Relaxed surfaces of HfZnGa2 (P4/mmm)

Miller indices refer to the conventional cell with roughly a = 4.0 Å, c = 4.0 Å. A slab's termination, or an adsorbate's site, needn't be the most stable one. Unless it was free, the lattice is the bulk crystal's, which may come from another functional.

A (111) slab (14 Ga, 7 Hf and 7 Zn atoms), relaxed in r2SCAN:
28
Lattice="5.6595 0 0 2.7778 4.9309 0 0 0 28.9031" pbc="T T F"
Zn 1.416 0.827 7.222
Ga 4.291 0.829 7.24
Ga 2.828 3.332 7.24
Hf 5.659 3.307 7.623
Zn 7.154 4.181 9.745
Ga 5.704 1.643 9.769
Hf 2.873 1.679 9.838
Ga 4.231 4.164 9.769
Hf 0.102 0.059 12.134
Ga 2.932 0.052 12.119
Ga 1.484 2.53 12.119
Zn 4.328 2.529 12.126
Zn 1.545 0.903 14.452
Ga 4.375 0.903 14.452
Ga 2.934 3.368 14.452
Hf 5.763 3.368 14.452
Hf 2.988 1.746 16.769
Ga 5.817 1.754 16.784
Ga 4.383 4.207 16.784
Zn 7.199 4.207 16.778
Hf 0.217 0.127 19.065
Ga 3.045 0.163 19.134
Ga 1.637 2.573 19.134
Zn 4.373 2.555 19.158
Hf 5.868 3.429 21.28
Zn 1.674 0.978 21.681
Ga 4.458 0.977 21.663
Ga 3.039 3.405 21.663

A (100) slab (8 Ga, 4 Hf and 4 Zn atoms), relaxed in r2SCAN with the first 8 atoms held:
16
Lattice="3.9649 0 0 0 4.0385 0 0 0 29.1346" pbc="T T F"
Hf 0 0 11.538
Ga 1.982 2.019 11.538
Ga 1.982 0 13.558
Zn 0 2.019 13.558
Hf 0 0 15.577
Ga 1.982 2.019 15.577
Ga 1.982 0 17.596
Zn 0 2.019 17.596
Ga 1.982 2.019 7.327
Hf 0 0 7.579
Ga 1.982 0 9.497
Zn 0 2.019 9.498
Hf 0 0 19.566
Ga 1.982 2.019 19.737
Zn 0 2.019 21.697
Ga 1.982 0 21.778

A (101) slab (24 Ga, 12 Hf and 12 Zn atoms), relaxed in r2SCAN:
48
Lattice="5.6595 0 0 0 8.0769 0 0 0 31.9756" pbc="T T F"
Zn 1.521 6.058 7.638
Ga 4.29 6.058 7.68
Ga 2.857 0.021 8.574
Ga 2.857 4.017 8.574
Hf 0.041 4.139 9.05
Hf 0.041 7.976 9.05
Zn 4.117 2.019 9.929
Ga 1.418 2.019 10.118
Ga 1.499 6.058 10.373
Zn 4.151 6.058 10.36
Hf 2.781 0.058 11.72
Hf 2.781 3.98 11.72
Ga 5.607 0.033 11.756
Ga 5.607 4.005 11.756
Zn 1.34 2.019 13.149
Zn 1.345 6.058 13.145
Ga 4.164 6.058 13.148
Ga 4.162 2.019 13.154
Hf 5.555 0.006 14.567
Ga 2.728 4.047 14.575
Hf 5.555 4.033 14.567
Ga 2.728 8.069 14.575
Ga 1.29 2.019 15.994
Zn 4.111 2.019 15.995
Ga 1.28 6.058 15.981
Zn 4.118 6.058 15.98
Ga 5.502 0.008 17.401
Hf 2.674 4.044 17.409
Ga 5.502 4.03 17.401
Hf 2.674 8.071 17.409
Zn 1.225 2.019 18.831
Ga 4.065 2.019 18.827
Zn 1.23 6.058 18.827
Ga 4.067 6.058 18.821
Ga 2.622 4.071 20.219
Ga 2.622 8.044 20.219
Hf 5.448 4.097 20.255
Hf 5.448 8.019 20.255
Ga 1.071 2.019 21.603
Zn 4.078 2.019 21.616
Ga 1.151 6.058 21.858
Zn 4.112 6.058 22.046
Hf 2.529 0.101 22.926
Hf 2.529 3.938 22.926
Ga 5.373 4.059 23.401
Ga 5.373 8.056 23.401
Zn 1.048 2.019 24.338
Ga 3.939 2.019 24.296

A (211) slab (28 Ga, 14 Hf and 14 Zn atoms), relaxed in r2SCAN:
56
Lattice="5.6595 0 0 0.208 13.9037 0 0 0 26.505" pbc="T T F"
Ga 0.139 2.107 7.468
Hf 2.959 2.307 7.733
Zn 1.679 13.788 8.1
Ga 4.556 13.806 8.12
Zn 1.43 6.932 8.446
Ga 4.546 6.951 8.425
Ga 2.941 4.81 8.771
Ga 3.036 11.485 8.922
Hf 0.103 4.522 9.113
Hf 0.209 11.61 9.268
Zn 4.403 9.249 9.639
Ga 1.549 9.245 9.751
Zn 4.381 2.234 10.012
Ga 1.506 2.274 10.007
Ga 0.059 -0.001 10.766
Ga 0.143 6.874 10.85
Hf 2.982 6.936 10.786
Hf 3.083 13.858 10.795
Zn 1.581 4.583 11.55
Ga 4.348 4.575 11.566
Zn 1.673 11.522 11.586
Ga 4.434 11.525 11.574
Ga 2.953 2.255 12.447
Hf 0.184 9.228 12.429
Ga 3.018 9.22 12.354
Hf 0.124 2.288 12.467
Ga 1.597 6.887 13.253
Zn 4.427 6.887 13.253
Ga 1.701 13.839 13.253
Zn 4.531 13.839 13.253
Hf 3.07 11.486 14.038
Hf 3.009 4.546 14.076
Ga 0.241 11.52 14.058
Ga 0.175 4.554 14.151
Ga 4.42 2.25 14.931
Zn 1.52 2.252 14.919
Ga 4.505 9.199 14.939
Zn 1.613 9.191 14.955
Hf 0.211 6.838 15.719
Ga 3.05 6.901 15.655
Hf 0.319 13.82 15.71
Ga 3.134 13.775 15.739
Ga 1.687 11.501 16.498
Zn 4.472 11.541 16.493
Ga 1.644 4.53 16.754
Zn 4.451 4.526 16.866
Hf 2.985 2.164 17.237
Hf 3.091 9.252 17.392
Ga 0.158 2.29 17.583
Ga 0.253 8.964 17.734
Zn 1.764 6.843 18.059
Ga 4.307 6.824 18.08
Zn 1.723 13.891 18.405
Ga 4.505 13.873 18.385
Hf 0.235 11.468 18.772
Ga 3.055 11.668 19.037
